Relaxed structures from a DFT study of interstitial O at the coincidence interface of tetragonal MoSi2(110) with TiN(001)

They can include metastable forms and reference structures, such as a clean host or a free molecule. Learned potentials proposed many of the starting structures, and made any amorphous part.

A periodic cell (Mo36N48OSi72Ti48), relaxed in r2SCAN with the first 42 atoms held:
205
Lattice="9.0347 0 0 -2.2909 11.755 0 0 0 22.8702" pbc="T T T"
N 0.234 2.967 19.016
N 0.354 5.9 19.038
N 3.402 5.889 19.049
N 6.381 5.885 19.012
N 0.542 8.801 19.038
N 3.549 8.817 19.012
N 6.528 8.812 19.049
N 0.661 11.735 19.016
Ti 1.741 4.432 19.087
Ti 7.868 4.49 19.138
Ti 1.939 7.335 19.089
Ti -1.043 7.367 19.089
Ti 2.062 10.212 19.138
Ti -0.845 10.27 19.087
N 3.169 2.986 19.243
N 6.285 2.974 19.232
Ti 4.832 4.366 19.161
Ti 5.098 10.336 19.161
N -2.274 11.716 19.243
N 3.646 11.728 19.232
Ti 4.453 1.367 19.298
Ti 7.768 1.58 19.298
Ti 4.965 7.351 19.362
Ti 1.593 1.473 19.489
Mo 2.753 3.388 21.63
Mo -1.858 11.313 21.63
Si 2.808 0.728 21.701
Si 0.378 2.219 21.701
Mo 7.155 3.436 21.716
Si 0.463 4.779 21.66
Si 2.681 6.054 21.713
Si 7.207 6.079 21.724
Si 2.723 8.623 21.724
Si 7.25 8.648 21.713
Si 0.433 9.923 21.66
Mo 2.775 11.266 21.716
Si 7.232 0.849 21.844
Si 4.989 2.098 21.844
Si 4.942 4.861 21.774
Si 4.988 9.841 21.774
Mo 0.448 7.351 21.876
Mo 4.965 7.351 21.97
Si 6.103 0.135 1.113
Si 1.58 0.154 1.055
Mo 3.837 1.451 1.087
Mo 8.381 1.479 1.088
Si 1.603 2.776 1.055
Si 6.115 2.795 1.114
Si -0.694 4.089 1.066
Si 3.813 4.065 1.065
Mo 1.574 5.353 1.119
Mo 6.099 5.354 1.15
Si -0.678 6.69 1.111
Si 1.569 7.993 1.113
Mo -0.684 9.331 1.119
Mo 3.826 9.33 1.149
Si 1.585 10.597 1.065
Si 6.113 10.62 1.064
Si 3.816 6.69 1.157
Si 6.11 7.992 1.159
Si 2.726 0.806 3.355
Si 7.255 0.816 3.354
Si 0.453 2.11 3.358
Si 4.96 2.1 3.357
Mo 2.711 3.407 3.352
Mo 7.237 3.407 3.359
Si 0.46 4.724 3.357
Si 4.971 4.727 3.357
Si 2.685 6.015 3.375
Si 7.21 6.023 3.371
Mo 0.443 7.333 3.376
Mo 4.959 7.332 3.386
Si 2.709 8.644 3.367
Si 7.235 8.652 3.371
Si 0.428 9.944 3.352
Si 4.951 9.942 3.355
Mo -1.823 11.263 3.35
Mo 2.685 11.265 3.356
Si 1.583 0.143 5.607
Si 6.105 0.141 5.59
Mo 3.839 1.457 5.61
Mo 8.371 1.452 5.609
Si 1.592 2.758 5.611
Si 6.11 2.763 5.6
Si 3.818 4.049 5.61
Si -0.687 4.056 5.61
Mo 1.574 5.359 5.638
Mo 6.095 5.357 5.616
Si -0.675 6.678 5.622
Si 3.837 6.679 5.634
Si 1.553 7.969 5.622
Si 6.074 7.974 5.627
Mo -0.692 9.287 5.625
Mo 3.823 9.294 5.604
Si 1.57 10.599 5.595
Si 6.1 10.605 5.604
Si 4.959 4.721 7.845
Si 2.699 8.651 7.843
Si 4.952 9.918 7.837
Mo 2.689 11.278 7.814
Si 2.733 0.787 7.892
Si 7.262 0.805 7.859
Si 0.44 2.091 7.903
Si 4.954 2.081 7.857
Mo 2.7 3.372 7.902
Mo 7.241 3.371 7.851
Si 0.462 4.703 7.905
Si 2.686 5.99 7.935
Si 7.201 6.009 7.871
Mo 0.436 7.308 7.896
Mo 4.95 7.312 7.852
Si 7.2 8.638 7.906
Si 0.417 9.924 7.875
Mo -1.824 11.274 7.866
Si 6.138 0.068 9.993
Si 6.08 2.795 10.001
Mo 6.087 5.326 9.985
Si 1.798 7.768 10.05
Mo -0.759 9.347 10.043
Mo 3.811 9.294 9.953
Si 1.628 10.618 9.997
Si 3.848 4.035 10.076
Si -0.747 4.054 10.096
Si -0.74 6.555 10.136
Si 6.073 10.576 10.071
Si 1.552 0.143 10.156
Mo 3.924 1.417 10.183
Mo 8.298 1.446 10.191
Si 1.647 2.63 10.162
Mo 1.566 5.249 10.21
Si 3.937 6.698 10.211
Si 6.106 7.941 10.209
O 0.718 8.453 11.11
Ti 0.282 3.028 12.417
Ti 3.122 2.96 12.545
N 4.541 1.455 12.6
N 7.687 1.526 12.594
Ti 6.351 3.079 12.64
Ti 3.609 11.669 12.65
Ti 0.044 0.032 12.687
N 1.782 4.528 12.68
Ti 3.387 5.879 12.741
Ti 6.418 5.995 12.716
Ti 0.656 11.746 12.674
N 1.586 1.507 12.836
N 4.779 4.407 12.822
N 7.856 4.473 12.813
Ti 0.336 5.93 12.85
Ti 3.545 8.768 12.807
Ti 6.566 8.862 12.785
N -0.877 10.256 12.795
N 2.108 10.287 12.825
N 5.157 10.336 12.833
N -1.067 7.381 12.875
N 4.974 7.371 12.884
Ti 0.564 8.85 12.93
N 2.015 7.375 12.962
N -0.001 0.033 14.848
N 3.005 0.037 14.834
N 6.022 0.045 14.839
Ti 1.588 1.5 14.822
Ti 4.612 1.508 14.796
Ti 7.619 1.491 14.816
N 6.21 2.94 14.834
N 0.193 2.959 14.841
N 3.194 2.953 14.832
N 6.389 5.879 14.85
Ti 1.79 4.406 14.905
Ti 4.815 4.404 14.86
Ti 7.785 4.388 14.86
N 0.368 5.889 14.875
N 3.388 5.874 14.868
Ti -1.076 7.346 14.943
Ti 4.972 7.359 14.884
N 0.545 8.837 14.938
N 3.566 8.85 14.874
N 6.556 8.847 14.877
Ti -0.892 10.319 14.929
Ti 2.164 10.342 14.902
Ti 5.141 10.338 14.888
Ti 1.989 7.355 14.956
Ti 0.001 0.035 17.011
Ti 6.015 0.045 17.04
Ti 3.015 0.051 17
N 1.597 1.485 17.016
N 4.607 1.488 17.049
Ti 0.176 2.904 17.017
Ti 3.191 2.925 17.03
Ti 6.215 2.931 17.028
N 1.79 4.409 17.007
N 4.793 4.392 17.045
N 7.809 4.405 17.026
Ti 0.362 5.872 16.968
Ti 3.428 5.894 17.025
Ti 6.364 5.891 17.011
N 1.962 7.345 17.04
N -1.062 7.361 17.033
N 4.969 7.354 17.037
Ti 0.533 8.836 16.982
Ti 3.57 8.823 17.011
Ti 6.513 8.812 17.02
N -0.891 10.305 17.032
N 2.131 10.312 17.044
N 7.621 1.477 17.054
N 5.138 10.322 17.056

A periodic cell (Mo36N48OSi72Ti48), relaxed in r2SCAN with the first 42 atoms held:
205
Lattice="9.0347 0 0 -2.2909 11.755 0 0 0 22.8702" pbc="T T T"
N 0.234 2.967 19.016
N 0.354 5.9 19.038
N 3.402 5.889 19.049
N 6.381 5.885 19.012
N 0.542 8.801 19.038
N 3.549 8.817 19.012
N 6.528 8.812 19.049
N 0.661 11.735 19.016
Ti 1.741 4.432 19.087
Ti 7.868 4.49 19.138
Ti 1.939 7.335 19.089
Ti -1.043 7.367 19.089
Ti 2.062 10.212 19.138
Ti -0.845 10.27 19.087
N 3.169 2.986 19.243
N 6.285 2.974 19.232
Ti 4.832 4.366 19.161
Ti 5.098 10.336 19.161
N -2.274 11.716 19.243
N 3.646 11.728 19.232
Ti 4.453 1.367 19.298
Ti 7.768 1.58 19.298
Ti 4.965 7.351 19.362
Ti 1.593 1.473 19.489
Mo 2.753 3.388 21.63
Mo -1.858 11.313 21.63
Si 2.808 0.728 21.701
Si 0.378 2.219 21.701
Mo 7.155 3.436 21.716
Si 0.463 4.779 21.66
Si 2.681 6.054 21.713
Si 7.207 6.079 21.724
Si 2.723 8.623 21.724
Si 7.25 8.648 21.713
Si 0.433 9.923 21.66
Mo 2.775 11.266 21.716
Si 7.232 0.849 21.844
Si 4.989 2.098 21.844
Si 4.942 4.861 21.774
Si 4.988 9.841 21.774
Mo 0.448 7.351 21.876
Mo 4.965 7.351 21.97
Si 1.554 0.178 1.058
Si 6.077 0.159 1.118
Mo 3.811 1.476 1.089
Mo 8.353 1.505 1.092
Si 1.577 2.801 1.061
Si 6.088 2.82 1.118
Si -0.72 4.114 1.071
Si 3.787 4.091 1.071
Mo 1.547 5.379 1.127
Si -0.704 6.716 1.118
Si 1.542 8.018 1.12
Mo -0.709 9.355 1.123
Si 1.559 10.62 1.071
Si 6.087 10.644 1.069
Mo 6.072 5.378 1.157
Si 3.79 6.717 1.161
Si 6.083 8.017 1.167
Mo 3.8 9.353 1.154
Si 2.675 0.851 3.358
Si 7.205 0.861 3.362
Si 4.909 2.146 3.363
Si 0.402 2.156 3.366
Mo 2.66 3.451 3.359
Mo 7.184 3.452 3.369
Si 0.407 4.771 3.365
Si 4.922 4.774 3.367
Si 2.634 6.063 3.384
Si 7.161 6.07 3.385
Mo 0.393 7.381 3.389
Mo 4.912 7.38 3.398
Si 2.66 8.69 3.382
Si 7.186 8.698 3.385
Si 0.378 9.988 3.366
Si 4.902 9.986 3.366
Mo -1.873 11.308 3.355
Mo 2.637 11.307 3.366
Si 1.511 0.212 5.616
Si 6.032 0.205 5.605
Mo 3.764 1.519 5.616
Mo 8.301 1.509 5.617
Si 1.512 2.829 5.621
Si 6.033 2.828 5.606
Si -0.764 4.124 5.625
Si 3.739 4.119 5.617
Mo 1.494 5.431 5.642
Mo 6.017 5.432 5.638
Si -0.752 6.746 5.647
Si 3.765 6.746 5.64
Mo -0.768 9.369 5.643
Mo 3.761 9.357 5.628
Si 1.502 10.664 5.613
Si 6.033 10.673 5.614
Si 1.473 8.039 5.664
Si 6.011 8.04 5.654
Mo 7.129 3.434 7.84
Si 4.883 10.019 7.847
Mo 2.6 11.349 7.85
Si 2.645 0.883 7.897
Si 7.17 0.896 7.865
Si 0.34 2.204 7.916
Si 4.843 2.164 7.853
Mo 2.585 3.472 7.891
Si 0.33 4.829 7.915
Si 4.824 4.782 7.852
Si 2.568 6.095 7.934
Si 7.098 6.063 7.939
Mo 0.339 7.449 7.899
Mo 4.865 7.418 7.902
Si 2.614 8.726 7.866
Si 7.176 8.719 7.95
Si 0.333 10.031 7.91
Mo -1.903 11.361 7.908
Si 6.022 0.193 10.01
Si 5.938 2.843 9.987
Mo 5.854 5.283 10
Mo 3.753 9.41 9.983
Si 1.459 0.399 10.146
Mo 3.801 1.498 10.144
Si 3.655 4.12 10.146
Si 8.144 4.243 10.073
Mo 1.325 5.521 10.111
Si 3.671 6.844 10.134
Si 1.522 8.14 10.118
Si 5.979 8.274 10.062
Si 1.554 10.682 10.076
Si 5.977 10.777 10.102
Mo 8.196 1.58 10.235
Si 1.499 2.873 10.179
Mo -0.776 9.597 10.272
O 6.725 6.892 10.901
Si -0.553 7.17 10.879
Ti 0.653 11.711 12.415
Ti 0.29 2.988 12.525
Ti 3.446 5.79 12.472
Ti 0.096 0.004 12.56
N 4.581 1.423 12.611
N 7.726 1.512 12.595
Ti 6.394 3.04 12.608
Ti 3.194 2.907 12.74
Ti 3.606 8.684 12.709
N -0.833 10.195 12.671
Ti 3.637 11.628 12.688
N 1.628 1.455 12.841
N 4.843 4.372 12.846
N 7.892 4.432 12.812
Ti 6.411 5.909 12.807
N -0.904 7.333 12.814
Ti 0.679 8.846 12.84
Ti 6.588 8.849 12.823
N 2.145 10.265 12.804
N 5.209 10.295 12.803
N 1.856 4.413 12.871
Ti 0.487 5.836 12.881
N 2.072 7.321 12.873
N 5.023 7.326 12.872
N 0.03 0 14.826
N 3.034 0.002 14.845
N 6.053 0.008 14.837
Ti 1.606 1.454 14.82
Ti 4.644 1.46 14.825
Ti 7.652 1.456 14.816
N 0.223 2.924 14.847
N 6.238 2.911 14.839
N 3.599 8.827 14.848
N 6.605 8.822 14.846
N 3.232 2.914 14.87
Ti 1.85 4.404 14.92
Ti 4.84 4.389 14.861
Ti 7.812 4.357 14.879
N 0.416 5.864 14.895
N 3.428 5.851 14.89
N 6.432 5.864 14.858
Ti -0.983 7.348 14.896
Ti 2.044 7.34 14.911
Ti 4.974 7.31 14.887
N 0.589 8.817 14.861
Ti -0.834 10.319 14.897
Ti 2.182 10.3 14.865
Ti 5.17 10.303 14.863
Ti 0.02 0.024 17.026
Ti 3.031 0.043 17.019
Ti 6.032 0.02 17.002
N 1.61 1.467 17.016
N 7.636 1.462 17.045
Ti 0.182 2.889 17.017
Ti 3.208 2.914 17.01
N 1.811 4.398 17.036
N 7.825 4.393 17.032
Ti 0.387 5.87 16.973
Ti 3.447 5.892 17.045
Ti 6.388 5.886 16.991
N 1.981 7.339 17.023
N 4.985 7.348 17.031
N -1.038 7.355 17.007
Ti 0.556 8.831 16.959
Ti 3.584 8.799 17.005
Ti 6.537 8.804 16.989
N -0.87 10.293 16.999
N 2.143 10.298 17.026
N 5.159 10.308 17.046
N 4.624 1.47 17.06
Ti 6.23 2.911 17.055
N 4.812 4.383 17.053

A periodic cell (Mo36N48OSi72Ti48), relaxed in r2SCAN with the first 42 atoms held:
205
Lattice="9.0347 0 0 -2.2909 11.755 0 0 0 22.8702" pbc="T T T"
N 0.234 2.967 19.016
N 0.354 5.9 19.038
N 3.402 5.889 19.049
N 6.381 5.885 19.012
N 0.542 8.801 19.038
N 3.549 8.817 19.012
N 6.528 8.812 19.049
N 0.661 11.735 19.016
Ti 1.741 4.432 19.087
Ti 7.868 4.49 19.138
Ti 1.939 7.335 19.089
Ti -1.043 7.367 19.089
Ti 2.062 10.212 19.138
Ti -0.845 10.27 19.087
N 3.169 2.986 19.243
N 6.285 2.974 19.232
Ti 4.832 4.366 19.161
Ti 5.098 10.336 19.161
N -2.274 11.716 19.243
N 3.646 11.728 19.232
Ti 4.453 1.367 19.298
Ti 7.768 1.58 19.298
Ti 4.965 7.351 19.362
Ti 1.593 1.473 19.489
Mo 2.753 3.388 21.63
Mo -1.858 11.313 21.63
Si 2.808 0.728 21.701
Si 0.378 2.219 21.701
Mo 7.155 3.436 21.716
Si 0.463 4.779 21.66
Si 2.681 6.054 21.713
Si 7.207 6.079 21.724
Si 2.723 8.623 21.724
Si 7.25 8.648 21.713
Si 0.433 9.923 21.66
Mo 2.775 11.266 21.716
Si 7.232 0.849 21.844
Si 4.989 2.098 21.844
Si 4.942 4.861 21.774
Si 4.988 9.841 21.774
Mo 0.448 7.351 21.876
Mo 4.965 7.351 21.97
Si 1.596 0.144 1.059
Si 6.12 0.125 1.117
Mo 3.854 1.44 1.091
Mo 8.397 1.468 1.09
Si 1.619 2.765 1.056
Si 6.131 2.785 1.117
Si -0.678 4.079 1.068
Si 3.83 4.054 1.065
Mo 1.592 5.344 1.12
Si -0.66 6.682 1.115
Si 1.587 7.985 1.115
Mo -0.665 9.322 1.124
Si 1.603 10.587 1.069
Si 6.13 10.611 1.069
Mo 6.117 5.345 1.151
Si 3.834 6.683 1.161
Si 6.127 7.984 1.159
Mo 3.845 9.322 1.155
Si 2.758 0.786 3.363
Si 7.285 0.797 3.364
Si 0.483 2.09 3.358
Si 4.992 2.08 3.361
Mo 2.744 3.388 3.353
Mo 7.267 3.389 3.364
Si 0.491 4.707 3.356
Si 5.004 4.711 3.36
Si 2.719 5.999 3.374
Si 7.245 6.008 3.374
Mo 0.478 7.318 3.381
Mo 4.994 7.317 3.39
Si 2.746 8.629 3.379
Si 7.269 8.636 3.375
Si 0.462 9.928 3.359
Si 4.983 9.925 3.366
Mo -1.793 11.246 3.36
Mo 2.72 11.246 3.368
Si 1.629 0.114 5.623
Si 6.147 0.11 5.614
Mo 3.885 1.426 5.621
Mo 8.413 1.423 5.621
Si 1.633 2.727 5.604
Si 6.154 2.738 5.606
Si -0.644 4.033 5.61
Si 3.867 4.02 5.605
Mo 1.626 5.33 5.628
Mo 6.141 5.341 5.621
Si -0.618 6.657 5.633
Si 3.89 6.656 5.631
Si 1.611 7.949 5.634
Si 6.128 7.953 5.632
Mo -0.639 9.27 5.633
Mo 3.876 9.264 5.632
Si 1.623 10.571 5.614
Si 6.146 10.579 5.623
Si 5.01 4.688 7.842
Si 2.788 0.742 7.914
Si 7.318 0.775 7.873
Si 5.002 2.038 7.865
Si 0.488 2.064 7.904
Mo 2.74 3.333 7.872
Mo 7.285 3.353 7.856
Si 0.521 4.676 7.895
Si 2.738 5.942 7.897
Si 7.296 5.986 7.867
Mo 0.525 7.269 7.881
Mo 5.032 7.283 7.885
Si 2.769 8.605 7.907
Si 7.314 8.611 7.902
Si 0.498 9.894 7.892
Si 5.028 9.894 7.881
Mo -1.765 11.238 7.903
Mo 2.746 11.232 7.859
Si 6.207 0.057 10.01
Si 6.13 2.757 10.012
Si 3.878 3.911 10.011
Mo 6.175 5.268 9.973
Si 3.731 6.808 10.047
Mo 3.918 9.284 10.032
Si -0.685 4.068 10.077
Si 6.265 7.926 10.094
Mo -0.56 9.258 10.062
Si 1.691 10.498 10.119
Si 1.595 0.123 10.183
Mo 3.961 1.365 10.201
Mo 8.348 1.465 10.183
Si 1.671 2.622 10.151
Mo 1.648 5.236 10.175
Si -0.594 6.635 10.174
Si 6.177 10.568 10.169
Si 1.586 7.949 10.283
O 4.668 6.012 11.211
Ti 0.279 3.025 12.424
Ti 6.482 8.93 12.449
Ti 0.603 11.698 12.465
N 4.499 1.426 12.6
N 7.679 1.546 12.608
Ti 3.124 2.929 12.593
Ti 6.322 6.056 12.598
Ti 3.549 11.669 12.619
Ti 0.015 0.042 12.712
Ti 6.349 3.095 12.666
N 1.78 4.528 12.671
N 1.578 1.492 12.845
N 7.823 4.483 12.798
Ti 3.356 5.845 12.783
Ti 0.304 5.919 12.817
N -1.139 7.387 12.837
N 1.959 7.391 12.822
Ti 0.472 8.828 12.825
Ti 3.49 8.793 12.783
N 2.053 10.284 12.822
N 4.751 4.319 12.911
N -0.934 10.271 12.867
N 5.112 10.375 12.871
N 4.98 7.521 12.983
N 6 0.041 14.847
Ti 1.593 1.49 14.818
Ti 4.588 1.492 14.83
Ti 7.606 1.497 14.825
N 3.17 2.944 14.838
N 6.198 2.94 14.85
N 0.175 2.96 14.836
Ti 7.761 4.415 14.836
N 0.34 5.9 14.848
N 3.357 5.881 14.847
N 6.361 5.884 14.846
N 2.98 0.027 14.857
N 9.013 0.037 14.864
Ti 1.765 4.401 14.9
Ti 4.786 4.387 14.872
Ti -1.122 7.375 14.898
Ti 1.946 7.378 14.9
Ti 4.968 7.385 14.891
N 0.507 8.835 14.869
N 3.522 8.859 14.879
N 6.538 8.866 14.904
Ti -0.922 10.299 14.899
Ti 5.119 10.326 14.867
Ti 2.118 10.351 14.881
Ti 0.351 5.879 16.949
Ti 6.002 0.039 17.05
Ti 9.02 0.036 17.015
Ti 3.01 0.062 17.024
N 1.585 1.483 17.017
Ti 0.172 2.916 17.014
Ti 3.179 2.927 17.02
Ti 6.205 2.924 17.026
N 1.776 4.413 17.005
N 7.799 4.412 17.018
Ti 3.398 5.895 17.005
Ti 6.365 5.904 17.025
N -1.075 7.364 17.013
N 1.945 7.351 17.014
N 4.96 7.363 17.037
Ti 0.52 8.829 16.965
Ti 3.554 8.828 17.013
Ti 6.498 8.812 17.047
N -0.903 10.307 17.031
N 2.114 10.311 17.032
N 4.595 1.488 17.055
N 7.612 1.48 17.057
N 4.786 4.399 17.055
N 5.129 10.321 17.059

A periodic cell (Mo36N48OSi72Ti48), relaxed in r2SCAN with the first 42 atoms held:
205
Lattice="9.0347 0 0 -2.2909 11.755 0 0 0 22.8702" pbc="T T T"
N 0.234 2.967 19.016
N 0.354 5.9 19.038
N 3.402 5.889 19.049
N 6.381 5.885 19.012
N 0.542 8.801 19.038
N 3.549 8.817 19.012
N 6.528 8.812 19.049
N 0.661 11.735 19.016
Ti 1.741 4.432 19.087
Ti 7.868 4.49 19.138
Ti 1.939 7.335 19.089
Ti -1.043 7.367 19.089
Ti 2.062 10.212 19.138
Ti -0.845 10.27 19.087
N 3.169 2.986 19.243
N 6.285 2.974 19.232
Ti 4.832 4.366 19.161
Ti 5.098 10.336 19.161
N -2.274 11.716 19.243
N 3.646 11.728 19.232
Ti 4.453 1.367 19.298
Ti 7.768 1.58 19.298
Ti 4.965 7.351 19.362
Ti 1.593 1.473 19.489
Mo 2.753 3.388 21.63
Mo -1.858 11.313 21.63
Si 2.808 0.728 21.701
Si 0.378 2.219 21.701
Mo 7.155 3.436 21.716
Si 0.463 4.779 21.66
Si 2.681 6.054 21.713
Si 7.207 6.079 21.724
Si 2.723 8.623 21.724
Si 7.25 8.648 21.713
Si 0.433 9.923 21.66
Mo 2.775 11.266 21.716
Si 7.232 0.849 21.844
Si 4.989 2.098 21.844
Si 4.942 4.861 21.774
Si 4.988 9.841 21.774
Mo 0.448 7.351 21.876
Mo 4.965 7.351 21.97
Si 1.595 0.148 1.058
Si 6.119 0.129 1.116
Mo 3.853 1.444 1.091
Mo 8.396 1.472 1.091
Si 1.618 2.769 1.057
Si 6.13 2.789 1.117
Si -0.679 4.082 1.069
Si 3.828 4.057 1.066
Mo 1.589 5.346 1.122
Si -0.662 6.683 1.113
Si 1.584 7.987 1.112
Mo -0.667 9.325 1.123
Si 1.601 10.591 1.065
Si 6.128 10.614 1.065
Mo 6.114 5.348 1.153
Si 3.831 6.684 1.159
Si 6.125 7.986 1.158
Mo 3.842 9.325 1.154
Si 2.757 0.794 3.361
Si 7.283 0.804 3.363
Si 0.481 2.097 3.362
Si 4.989 2.087 3.363
Mo 2.741 3.392 3.358
Mo 7.265 3.393 3.368
Si 0.489 4.711 3.362
Si 5.001 4.714 3.363
Si 2.714 6 3.374
Si 7.24 6.01 3.374
Mo 0.473 7.321 3.38
Mo 4.99 7.32 3.389
Si 2.74 8.632 3.371
Si 7.265 8.64 3.37
Si 0.459 9.933 3.351
Si 4.979 9.93 3.358
Mo -1.795 11.252 3.357
Mo 2.716 11.254 3.365
Si 1.628 0.122 5.611
Si 6.139 0.119 5.608
Mo 3.879 1.436 5.627
Mo 8.411 1.429 5.627
Si 1.635 2.739 5.619
Si 6.151 2.746 5.612
Si -0.645 4.038 5.618
Si 3.861 4.03 5.616
Mo 1.623 5.333 5.636
Mo 6.136 5.344 5.628
Si -0.623 6.659 5.629
Si 3.878 6.657 5.624
Si 1.604 7.951 5.626
Si 6.118 7.954 5.624
Mo -0.644 9.275 5.624
Mo 3.865 9.274 5.617
Si 1.617 10.579 5.604
Si 6.139 10.587 5.609
Si 4.999 9.894 7.842
Si 2.786 0.762 7.916
Si 7.304 0.791 7.863
Si 0.488 2.076 7.912
Si 4.997 2.056 7.88
Mo 2.75 3.353 7.911
Mo 7.288 3.362 7.87
Si 0.526 4.687 7.915
Si 5.011 4.697 7.856
Si 2.737 5.974 7.944
Si 7.286 5.972 7.878
Mo 0.516 7.274 7.875
Mo 5.012 7.3 7.86
Si 2.759 8.601 7.882
Si 7.322 8.626 7.858
Si 0.502 9.906 7.879
Mo -1.773 11.24 7.89
Mo 2.736 11.24 7.852
Si 6.379 7.702 9.905
Si 6.157 0.069 10.018
Si 6.136 2.771 10.028
Mo 6.131 5.316 10.001
Mo -0.51 9.244 10.028
Mo 3.879 9.291 9.998
Si 6.054 10.709 9.989
Si 3.901 4.019 10.091
Si -0.694 4.077 10.104
Si 1.681 10.492 10.131
Si 1.613 0.113 10.174
Mo 3.96 1.394 10.217
Mo 8.359 1.427 10.174
Si 1.682 2.628 10.167
Mo 1.64 5.249 10.216
Si -0.51 6.65 10.241
Si 3.875 6.692 10.163
Si 1.655 7.966 10.195
O 6.089 9.13 10.849
Ti 0.277 3.031 12.391
Ti 0.617 11.695 12.484
N 4.509 1.434 12.601
N 7.679 1.539 12.604
Ti 3.114 2.944 12.577
Ti 3.562 11.641 12.63
Ti 6.345 3.08 12.672
N 1.773 4.523 12.686
Ti 0.023 0.065 12.783
N 1.574 1.491 12.841
N 4.773 4.409 12.807
N 7.841 4.463 12.811
Ti 0.331 5.922 12.849
Ti 3.38 5.867 12.772
Ti 6.393 5.997 12.784
N -1.113 7.385 12.833
N 1.943 7.385 12.844
Ti 0.482 8.829 12.803
Ti 3.476 8.752 12.808
N -0.972 10.254 12.831
N 2.063 10.272 12.803
N 4.964 7.395 12.852
Ti 6.501 8.868 12.913
N 5.109 10.347 12.9
N 2.984 0.031 14.841
Ti 1.591 1.51 14.823
Ti 4.582 1.487 14.807
Ti 7.604 1.512 14.847
N 6.19 2.94 14.837
N 3.181 2.954 14.827
N 5.993 0.047 14.851
N 9.014 0.039 14.879
N 0.184 2.961 14.851
Ti 1.776 4.414 14.892
Ti 4.795 4.39 14.862
Ti 7.777 4.395 14.865
N 0.351 5.894 14.873
N 3.357 5.877 14.851
N 6.368 5.884 14.857
Ti 4.919 7.346 14.897
Ti -1.072 7.362 14.926
Ti 1.941 7.376 14.913
N 0.511 8.841 14.868
N 3.524 8.849 14.878
N 6.528 8.857 14.917
Ti -0.88 10.34 14.915
Ti 2.114 10.325 14.873
Ti 5.083 10.347 14.909
Ti -0.002 0.043 17.006
Ti 3.009 0.062 17.025
N 1.592 1.488 17.02
Ti 0.165 2.907 17.02
Ti 3.183 2.926 17.024
Ti 6.206 2.933 17.015
N 1.78 4.414 17.003
N 4.781 4.395 17.046
N 7.802 4.409 17.027
Ti 0.353 5.877 16.96
Ti 3.416 5.904 17.006
Ti 6.353 5.896 17.001
N 1.946 7.349 17.017
N -1.069 7.364 17.029
N 4.958 7.358 17.042
Ti 0.524 8.842 16.976
Ti 3.552 8.815 17.003
Ti 6.491 8.807 17.006
N -0.897 10.307 17.029
N 2.114 10.313 17.03
Ti 5.998 0.046 17.056
N 4.595 1.489 17.05
N 7.611 1.48 17.065
N 5.125 10.323 17.069
